Relaxed structures: P4/mmm TiAlN2(001) [rock salt (100)] on Cmc21 Gd3GaO6(110)

9 cells of TiAlN2(001) on 2 of Gd3GaO6(110), with [1-30] along [1-12]; the film is strained by +4.7% and −3.3% in the plane and +0.0% along its normal. The learned potential PET-MAD placed the film on the substrate, for up to three pairs of terminations. DFT then relaxed up to 6 Å on each side of the interface, with the rest of the substrate held and the rest of the film rigid, and the same atoms of each slab alone.

The interface (27 Al, 12 Ga, 36 Gd, 54 N, 72 O and 27 Ti atoms), relaxed in r2SCAN+rVV10:
228
Lattice="5.4484 7.1407 0 -5.4484 7.1407 0 0 0 46.08" pbc="T T F"
O -4.268 6.855 6.964
O 1.18 6.855 6.964
O 1.304 2.862 7.215
Gd 0.459 4.82 7.241
O 1.304 10.003 7.215
Gd 0.459 11.96 7.241
Ga 0.491 1.279 7.695
Ga 0.491 8.42 7.695
O -1.303 8.539 8.014
O 4.145 8.539 8.014
O -1.236 4.799 8.485
O -1.236 11.94 8.485
Gd -2.499 6.745 8.59
Gd 2.949 6.745 8.59
O 1.555 4.996 9.049
O 1.555 12.137 9.049
Gd -2.681 10.184 9.12
Gd 2.767 10.184 9.12
O -3.984 8.251 9.365
O 1.464 8.251 9.365
O -1.294 6.877 10.471
O 4.154 6.877 10.471
Gd 0.008 4.856 10.652
Gd 0.008 11.997 10.652
O -1.228 2.964 10.855
O -1.228 10.104 10.855
O 1.492 3.222 11.141
O 1.492 10.363 11.141
Gd 0.26 1.367 11.253
Gd 0.26 8.508 11.253
O -4.137 6.468 11.863
O 1.312 6.468 11.863
Ga -2.311 6.652 12
Ga 3.138 6.652 12
O -1.352 5.167 12.611
O -1.352 12.308 12.611
Gd -2.481 10.324 12.732
Gd 2.968 10.324 12.732
O -1.556 7.995 13.072
O 3.892 7.995 13.072
O 1.168 1.53 13.61
O 1.168 8.67 13.61
Gd 0.243 6.341 13.95
Gd 0.243 13.482 13.95
O 1.372 4.358 14.071
O 1.372 11.499 14.071
Ga 0.413 2.873 14.682
Ga 0.413 10.013 14.682
O -1.406 3.081 14.848
O -1.406 10.222 14.848
Gd -2.481 8.181 15.418
Gd 2.968 8.181 15.418
O -1.239 6.309 15.601
O 4.209 6.309 15.601
O -3.963 6.579 15.817
O 1.485 6.579 15.817
Gd -2.732 4.657 16.106
Gd 2.716 4.657 16.106
O 1.372 2.607 16.266
O 1.372 9.748 16.266
O -1.352 8.504 17.379
O 4.097 8.504 17.379
Gd -0.008 6.453 17.539
Gd -0.008 13.594 17.539
O -1.239 4.531 17.828
O -1.239 11.672 17.828
O 1.485 4.802 18.044
O 1.485 11.943 18.044
Gd 0.243 2.929 18.227
Gd 0.243 10.07 18.227
O -4.13 8.029 18.796
O 1.318 8.029 18.796
Ga -2.311 8.238 18.963
Ga 3.138 8.238 18.963
O -1.352 6.752 19.573
O 4.097 6.752 19.573
Gd -2.481 4.769 19.695
Gd 2.968 4.769 19.695
O -1.556 2.44 20.034
O -1.556 9.581 20.034
O 1.168 3.115 20.573
O 1.168 10.256 20.573
Gd 0.244 0.786 20.913
Gd 0.244 7.927 20.913
O -4.076 5.944 21.034
O 1.372 5.944 21.034
Ga 0.419 4.454 21.641
Ga 0.423 11.591 21.62
O -1.397 4.67 21.833
O -1.384 11.784 21.799
Gd -2.48 9.76 22.393
Gd 3.004 9.806 22.469
O -1.235 7.88 22.574
O 4.23 7.974 22.576
O -3.964 8.137 22.801
O 1.481 8.236 22.774
Gd 2.766 6.278 22.952
Gd -2.746 6.245 23.079
O 1.395 4.15 23.183
O 1.348 11.337 23.243
O -1.297 10.034 24.382
Gd -0.005 7.986 24.488
Gd 0.01 0.926 24.552
O -1.417 2.914 24.573
O -1.18 6.133 24.706
O 4.276 6.109 24.674
O 1.531 6.38 24.756
O -3.927 6.367 25.118
Gd 0.232 11.634 25.126
Gd 0.369 4.487 25.21
O 1.294 2.4 25.632
Ga -2.392 9.76 25.909
Ga -2.047 2.869 26.364
Gd 2.916 6.364 26.469
Gd -2.272 6.37 26.611
O -1.245 8.503 26.647
O 1.613 10.467 26.575
O 3.104 4.209 26.789
O 3.95 8.293 26.769
O -1.206 4.452 26.925
Al 0.677 6.864 28.271
Al 1.296 10.537 28.407
Al -0.931 8.948 28.536
Al 2.945 4.179 28.669
Al 4.016 8.045 28.66
Al -0.925 4.602 28.768
N -3.619 5.29 28.762
N 3.503 6.164 28.787
N -1.168 6.706 28.828
N 1.037 8.647 28.796
N -0.537 10.88 28.828
N -1.34 2.75 28.947
N 0.979 4.304 28.913
N -2.795 9.152 28.928
N -5.057 7.637 28.979
Al 0.731 2.41 29.06
Al -0.063 12.82 29.058
Al -3.161 7.212 29.209
Ti 1.386 8.457 30.823
Ti -1.606 2.845 30.94
Ti 3.205 6.074 30.945
N 2.991 4.086 31.039
Ti 0.921 4.46 30.961
N -1.246 4.819 30.982
Ti -3.358 5.142 30.991
N 1.156 6.461 31.049
Ti -0.898 6.798 30.974
Ti -0.391 10.776 30.999
Ti 0.212 0.499 31.115
N 0.59 2.453 31.098
N -3.082 7.194 31.102
N 3.572 8.024 31.059
N -0.677 8.787 31.098
Ti -2.688 9.242 31.065
N 1.753 10.378 31.073
N -0.044 12.788 31.056
N 0.258 0.472 33.146
Al 0.551 2.475 33.105
N -1.558 2.859 33.115
Al 2.977 4.07 33.108
N 0.863 4.45 33.118
Al -1.241 4.823 33.084
N -3.365 5.22 33.106
N 3.273 6.043 33.107
Al 1.159 6.443 33.083
N -0.954 6.801 33.112
Al -3.046 7.197 33.09
Al 3.521 8.031 33.087
N 1.456 8.418 33.11
Al -0.623 8.797 33.106
N -2.767 9.208 33.135
Al 1.769 10.383 33.099
N -0.361 10.802 33.12
Al -0.062 12.77 33.09
Ti 0.254 0.476 35.205
N 0.557 2.46 35.205
Ti -1.562 2.857 35.205
N 2.978 4.047 35.205
Ti 0.859 4.443 35.205
N -1.26 4.84 35.205
Ti -3.378 5.237 35.205
Ti 3.281 6.03 35.205
N 1.162 6.427 35.205
Ti -0.957 6.824 35.205
N -3.076 7.22 35.205
N 3.584 8.014 35.205
Ti 1.465 8.41 35.205
N -0.654 8.807 35.205
Ti -2.773 9.204 35.205
N 1.767 10.394 35.205
Ti -0.352 10.791 35.205
N -0.049 12.774 35.205
N 0.251 0.476 37.279
Al 0.562 2.459 37.281
N -1.565 2.857 37.279
Al 2.983 4.046 37.281
N 0.857 4.443 37.279
Al -1.254 4.839 37.281
N -3.381 5.237 37.279
N 3.278 6.03 37.279
Al 1.167 6.426 37.281
N -0.959 6.824 37.279
Al -3.071 7.219 37.281
Al 3.588 8.013 37.281
N 1.462 8.41 37.279
Al -0.649 8.806 37.281
N -2.776 9.204 37.279
Al 1.772 10.393 37.281
N -0.354 10.791 37.279
Al -0.044 12.773 37.281
Ti 0.249 0.472 39.28
N 0.552 2.455 39.325
Ti -1.567 2.852 39.28
N 2.974 4.042 39.325
Ti 0.855 4.439 39.28
N -1.264 4.835 39.325
Ti -3.383 5.232 39.28
Ti 3.276 6.026 39.28
N 1.158 6.422 39.325
Ti -0.961 6.819 39.28
N -3.08 7.216 39.325
N 3.579 8.009 39.325
Ti 1.46 8.406 39.28
N -0.658 8.803 39.325
Ti -2.778 9.199 39.28
N 1.763 10.389 39.325
Ti -0.356 10.786 39.28
N -0.053 12.77 39.325

The strained slab of P4/mmm TiAlN2(001) [rock salt (100)] alone (27 Al, 54 N and 27 Ti atoms), relaxed in r2SCAN+rVV10:
108
Lattice="5.4484 7.1407 0 -5.4484 7.1407 0 0 0 24" pbc="T T F"
N 0.275 0.509 6.744
N -1.541 2.889 6.744
N 0.881 4.476 6.744
N -3.357 5.269 6.744
N 3.301 6.063 6.744
N -0.937 6.856 6.744
N 1.486 8.443 6.744
N -2.752 9.236 6.744
N -0.331 10.823 6.744
Al 0.609 2.486 6.855
Al 3.031 4.073 6.855
Al -1.207 4.866 6.855
Al 1.214 6.453 6.855
Al -3.024 7.247 6.855
Al 3.635 8.04 6.855
Al -0.602 8.833 6.854
Al 1.82 10.42 6.855
Al 0.004 12.8 6.855
Ti 0.286 0.506 8.901
N 0.589 2.49 8.903
Ti -1.53 2.887 8.901
N 3.011 4.077 8.903
Ti 0.892 4.474 8.901
N -1.227 4.87 8.903
Ti -3.346 5.267 8.901
Ti 3.313 6.061 8.901
N 1.194 6.457 8.903
Ti -0.924 6.854 8.901
N -3.043 7.251 8.903
N 3.616 8.044 8.903
Ti 1.497 8.441 8.901
N -0.622 8.838 8.903
Ti -2.74 9.234 8.901
N 1.8 10.424 8.903
Ti -0.319 10.821 8.901
N -0.016 12.805 8.903
N 0.287 0.506 11.004
Al 0.59 2.49 10.994
N -1.529 2.887 11.004
Al 3.012 4.077 10.994
N 0.892 4.473 11.005
Al -1.226 4.87 10.994
N -3.345 5.267 11.004
N 3.314 6.061 11.004
Al 1.196 6.457 10.994
N -0.924 6.854 11.004
Al -3.042 7.25 10.994
Al 3.617 8.044 10.994
N 1.498 8.441 11.004
Al -0.62 8.837 10.994
N -2.74 9.234 11.005
Al 1.801 10.424 10.994
N -0.319 10.821 11.005
Al -0.015 12.804 10.994
Ti 0.287 0.506 13.093
N 0.59 2.49 13.093
Ti -1.529 2.887 13.093
N 3.011 4.077 13.093
Ti 0.893 4.473 13.093
N -1.226 4.87 13.093
Ti -3.345 5.267 13.093
Ti 3.314 6.06 13.093
N 1.195 6.457 13.093
Ti -0.923 6.854 13.093
N -3.042 7.25 13.093
N 3.617 8.044 13.093
Ti 1.498 8.441 13.093
N -0.621 8.837 13.093
Ti -2.74 9.234 13.093
N 1.801 10.424 13.093
Ti -0.318 10.821 13.093
N -0.015 12.804 13.093
N 0.285 0.506 15.167
Al 0.595 2.489 15.168
N -1.532 2.887 15.167
Al 3.016 4.076 15.168
N 0.89 4.473 15.167
Al -1.221 4.869 15.168
N -3.348 5.267 15.167
N 3.312 6.06 15.167
Al 1.2 6.456 15.168
N -0.926 6.854 15.167
Al -3.037 7.25 15.168
Al 3.622 8.043 15.168
N 1.495 8.441 15.167
Al -0.616 8.836 15.168
N -2.742 9.234 15.167
Al 1.806 10.423 15.168
N -0.321 10.821 15.167
Al -0.01 12.803 15.168
Ti 0.283 0.502 17.168
N 0.586 2.485 17.212
Ti -1.534 2.882 17.168
N 3.007 4.072 17.212
Ti 0.888 4.469 17.168
N -1.23 4.866 17.212
Ti -3.35 5.263 17.168
Ti 3.309 6.056 17.168
N 1.191 6.452 17.212
Ti -0.928 6.849 17.168
N -3.046 7.246 17.212
N 3.613 8.039 17.212
Ti 1.493 8.436 17.168
N -0.625 8.833 17.212
Ti -2.744 9.23 17.168
N 1.797 10.419 17.212
Ti -0.323 10.816 17.168
N -0.02 12.8 17.212

The interface (27 Al, 12 Ga, 36 Gd, 54 N, 72 O and 27 Ti atoms), relaxed in r2SCAN+rVV10:
228
Lattice="5.4484 7.1407 0 -5.4484 7.1407 0 0 0 46.08" pbc="T T F"
O -4.268 6.855 6.881
O 1.18 6.855 6.881
O 1.304 2.862 7.132
O 1.304 10.003 7.132
Gd 0.459 4.82 7.159
Gd 0.459 11.96 7.159
Ga 0.491 1.279 7.613
Ga 0.491 8.42 7.613
O -1.303 8.539 7.932
O 4.145 8.539 7.932
O -1.236 4.799 8.402
O -1.236 11.94 8.402
Gd -2.499 6.745 8.507
Gd 2.949 6.745 8.507
O 1.555 4.996 8.967
Gd -2.681 10.184 9.038
Gd 2.767 10.184 9.038
O 1.555 12.137 8.967
O -3.984 8.251 9.283
O 1.464 8.251 9.283
O -1.294 6.877 10.389
O 4.154 6.877 10.389
Gd 0.008 4.856 10.569
Gd 0.008 11.997 10.569
O -1.228 2.964 10.772
O -1.228 10.104 10.772
O 1.492 3.222 11.059
O 1.492 10.363 11.059
Gd 0.26 1.367 11.171
Gd 0.26 8.508 11.171
O -4.137 6.468 11.78
O 1.312 6.468 11.78
Ga -2.311 6.652 11.918
Ga 3.138 6.652 11.918
O -1.352 5.167 12.529
O -1.352 12.308 12.529
Gd -2.481 10.324 12.65
Gd 2.968 10.324 12.65
O -1.556 7.995 12.99
O 3.892 7.995 12.99
O 1.168 1.53 13.528
O 1.168 8.67 13.528
Gd 0.243 6.341 13.868
Gd 0.243 13.482 13.868
O 1.372 4.358 13.989
O 1.372 11.499 13.989
Ga 0.413 2.873 14.6
Ga 0.413 10.013 14.6
O -1.406 3.081 14.766
O -1.406 10.222 14.766
Gd -2.481 8.181 15.336
Gd 2.968 8.181 15.336
O -1.239 6.309 15.518
O 4.209 6.309 15.518
O -3.963 6.579 15.734
O 1.485 6.579 15.734
Gd -2.732 4.657 16.023
Gd 2.716 4.657 16.023
O 1.372 2.607 16.184
O 1.372 9.748 16.184
O -1.352 8.504 17.297
O 4.097 8.504 17.297
Gd -0.008 6.453 17.457
Gd -0.008 13.594 17.457
O -1.239 4.531 17.746
O -1.239 11.672 17.746
O 1.485 4.802 17.962
O 1.485 11.943 17.962
Gd 0.243 2.929 18.144
Gd 0.243 10.07 18.144
O -4.13 8.029 18.714
O 1.318 8.029 18.714
Ga -2.311 8.238 18.881
Ga 3.138 8.238 18.881
O -1.352 6.752 19.491
O 4.097 6.752 19.491
Gd -2.481 4.769 19.612
Gd 2.968 4.769 19.612
O -1.556 2.44 19.952
O -1.556 9.581 19.952
O 1.168 3.115 20.491
O 1.168 10.256 20.491
Gd 0.244 0.786 20.83
Gd 0.244 7.927 20.83
O -4.076 5.944 20.951
O 1.372 5.944 20.951
Ga 0.423 4.45 21.561
Ga 0.424 11.597 21.555
O -1.392 4.652 21.725
O -1.386 11.798 21.727
Gd -2.447 9.786 22.349
Gd 2.975 9.776 22.33
O -1.239 7.927 22.47
O 4.224 7.917 22.495
O 1.49 8.15 22.688
O -3.967 8.197 22.718
Gd 2.739 6.238 22.95
Gd -2.725 6.264 22.945
O 1.384 4.166 23.144
O 1.402 11.341 23.119
Gd -0.011 0.871 24.411
O -1.3 2.913 24.353
Gd 0.014 8.018 24.428
O -1.368 10.053 24.402
O -1.178 6.076 24.565
O 4.321 6.128 24.607
O 1.583 6.339 24.894
O -3.919 6.421 24.917
Gd 0.276 4.504 25.104
Gd 0.433 11.567 25.159
O 1.293 9.433 25.514
Ga 3.046 9.716 25.851
Ga -2.108 10.035 26.127
O 1.586 3.279 26.519
Gd -2.322 6.313 26.458
Gd 3.122 6.348 26.454
O 4.178 8.417 26.545
O -2.747 4.153 26.709
O -1.61 8.385 26.715
O -1.226 11.57 26.794
Ti 1.51 3.273 28.63
Ti -0.909 1.659 28.687
Ti -2.685 4.078 28.75
N 1.901 5.28 28.826
Ti -0.161 5.642 28.77
Ti -1.984 8.091 28.834
N -0.536 3.656 28.853
N -2.343 6.079 28.899
Ti -4.511 6.491 28.931
N 4.283 6.808 28.887
N -4.206 8.444 28.874
N 2.461 9.23 28.912
Ti -1.367 11.911 28.879
Ti 2.074 7.308 29.044
N 0.072 7.646 29.008
Ti 0.394 9.625 28.985
N -1.761 10.017 29.01
N 0.686 11.616 28.955
N -0.852 1.687 30.915
N 1.553 3.284 30.916
Al -0.525 3.666 30.87
N -2.641 4.079 30.936
Al 1.879 5.223 30.907
Al -2.314 6.043 30.889
Al 4.289 6.847 30.92
Al -4.208 8.47 30.892
N -0.241 5.644 30.964
N -4.472 6.46 30.956
N 2.212 7.228 31.003
Al 0.014 7.635 30.991
N -2.058 8.032 30.96
Al 2.538 9.259 30.96
N 0.398 9.627 30.985
Al -1.826 10.033 30.962
Al 0.707 11.609 30.963
N -1.457 12.009 30.972
Ti -0.839 1.689 33.03
Ti 1.563 3.284 33.042
Ti -2.64 4.08 33.035
Ti -0.234 5.646 33.034
Ti -4.47 6.456 33.026
Ti 2.192 7.235 33.041
Ti -2.07 8.031 33.033
N -4.177 8.441 33.046
Ti 0.374 9.63 33.029
N -1.758 10.021 33.047
Ti -1.446 12.008 33.031
N -0.537 3.667 33.056
N 1.883 5.256 33.057
N -2.35 6.055 33.062
N 4.308 6.849 33.058
N 0.064 7.639 33.054
N 2.495 9.229 33.052
N 0.678 11.61 33.05
N -0.841 1.69 35.134
N 1.58 3.277 35.134
Al -0.539 3.673 35.134
N -2.658 4.07 35.134
Al 1.883 5.26 35.134
N -0.236 5.657 35.134
Al -2.355 6.054 35.134
N -4.474 6.45 35.134
Al 4.304 6.847 35.134
N 2.186 7.244 35.134
Al 0.067 7.641 35.134
N -2.052 8.037 35.134
Al -4.171 8.434 35.134
Al 2.488 9.227 35.134
N 0.369 9.624 35.134
Al -1.749 10.021 35.134
Al 0.672 11.608 35.134
N -1.447 12.004 35.134
Ti -0.843 1.69 37.213
Ti 1.579 3.276 37.213
N -0.54 3.673 37.206
Ti -2.659 4.07 37.213
N 1.882 5.26 37.206
Ti -0.237 5.657 37.213
N -2.356 6.053 37.206
Ti -4.475 6.45 37.213
N 4.303 6.846 37.206
Ti 2.184 7.244 37.213
N 0.066 7.64 37.206
Ti -2.053 8.037 37.213
N -4.172 8.433 37.206
N 2.487 9.227 37.206
Ti 0.368 9.624 37.213
N -1.75 10.02 37.206
N 0.671 11.607 37.206
Ti -1.448 12.004 37.213
Al -0.54 3.676 39.277
Al 1.881 5.263 39.277
Al -2.356 6.056 39.277
Al 4.303 6.85 39.277
Al 0.065 7.643 39.277
Al -4.172 8.437 39.277
Al 2.487 9.23 39.277
Al -1.751 10.024 39.277
Al 0.671 11.61 39.277
N -0.848 1.69 39.366
N 1.574 3.277 39.366
N -2.664 4.07 39.366
N -0.242 5.657 39.366
N -4.48 6.45 39.366
N 2.179 7.244 39.366
N -2.058 8.037 39.366
N 0.363 9.624 39.366
N -1.453 12.004 39.366

The strained slab of P4/mmm TiAlN2(001) [rock salt (100)] alone (27 Al, 54 N and 27 Ti atoms), relaxed in r2SCAN+rVV10:
108
Lattice="5.4484 7.1407 0 -5.4484 7.1407 0 0 0 24" pbc="T T F"
N -0.464 3.662 6.737
N 1.957 5.249 6.737
N -2.28 6.042 6.738
N 4.379 6.836 6.737
N 0.141 7.629 6.738
N -4.096 8.422 6.737
N 2.563 9.216 6.738
N -1.675 10.009 6.737
N 0.747 11.596 6.737
Ti -0.766 1.678 6.777
Ti 1.655 3.265 6.777
Ti -2.583 4.059 6.777
Ti -0.161 5.646 6.777
Ti -4.4 6.439 6.777
Ti 2.26 7.232 6.777
Ti -1.978 8.026 6.777
Ti 0.443 9.613 6.777
Ti -1.373 11.993 6.777
N -0.767 1.678 8.804
N 1.654 3.265 8.804
Al -0.464 3.662 8.812
N -2.583 4.059 8.804
Al 1.958 5.249 8.812
N -0.162 5.645 8.804
Al -2.28 6.042 8.812
N -4.4 6.439 8.804
Al 4.379 6.835 8.812
N 2.26 7.233 8.804
Al 0.142 7.629 8.812
N -1.978 8.026 8.804
Al -4.096 8.422 8.812
Al 2.563 9.216 8.811
N 0.443 9.612 8.804
Al -1.675 10.009 8.812
Al 0.747 11.596 8.812
N -1.373 11.992 8.804
Ti -0.767 1.678 10.898
Ti 1.654 3.265 10.898
N -0.465 3.662 10.892
Ti -2.584 4.059 10.898
N 1.957 5.249 10.892
Ti -0.162 5.645 10.898
N -2.281 6.042 10.892
Ti -4.4 6.439 10.898
N 4.378 6.835 10.892
Ti 2.259 7.232 10.898
N 0.141 7.629 10.892
Ti -1.978 8.025 10.898
N -4.097 8.422 10.892
N 2.562 9.216 10.892
Ti 0.443 9.612 10.898
N -1.675 10.009 10.892
N 0.746 11.596 10.892
Ti -1.373 11.993 10.898
N -0.767 1.678 12.984
N 1.654 3.265 12.984
Al -0.465 3.662 12.984
N -2.584 4.058 12.984
Al 1.957 5.248 12.984
N -0.162 5.645 12.984
Al -2.281 6.042 12.984
N -4.4 6.439 12.984
Al 4.378 6.835 12.984
N 2.259 7.232 12.984
Al 0.141 7.629 12.984
N -1.978 8.025 12.984
Al -4.097 8.422 12.984
Al 2.562 9.216 12.984
N 0.443 9.612 12.984
Al -1.676 10.009 12.984
Al 0.746 11.596 12.984
N -1.373 11.993 12.984
Ti -0.769 1.678 15.062
Ti 1.653 3.265 15.062
N -0.466 3.661 15.056
Ti -2.585 4.058 15.062
N 1.956 5.248 15.056
Ti -0.163 5.645 15.062
N -2.282 6.041 15.056
Ti -4.401 6.438 15.062
N 4.377 6.835 15.056
Ti 2.258 7.232 15.062
N 0.139 7.628 15.056
Ti -1.979 8.025 15.062
N -4.098 8.421 15.056
N 2.561 9.215 15.056
Ti 0.442 9.612 15.062
N -1.677 10.008 15.056
N 0.745 11.595 15.056
Ti -1.374 11.992 15.062
Al -0.466 3.665 17.127
Al 1.955 5.251 17.127
Al -2.282 6.045 17.127
Al 4.377 6.838 17.127
Al 0.139 7.632 17.127
Al -4.099 8.425 17.127
Al 2.561 9.219 17.127
Al -1.677 10.012 17.127
Al 0.744 11.599 17.127
N -0.774 1.678 17.215
N 1.648 3.265 17.215
N -2.59 4.059 17.215
N -0.168 5.645 17.215
N -4.406 6.439 17.215
N 2.253 7.232 17.215
N -1.984 8.025 17.215
N 0.437 9.612 17.215
N -1.379 11.993 17.215
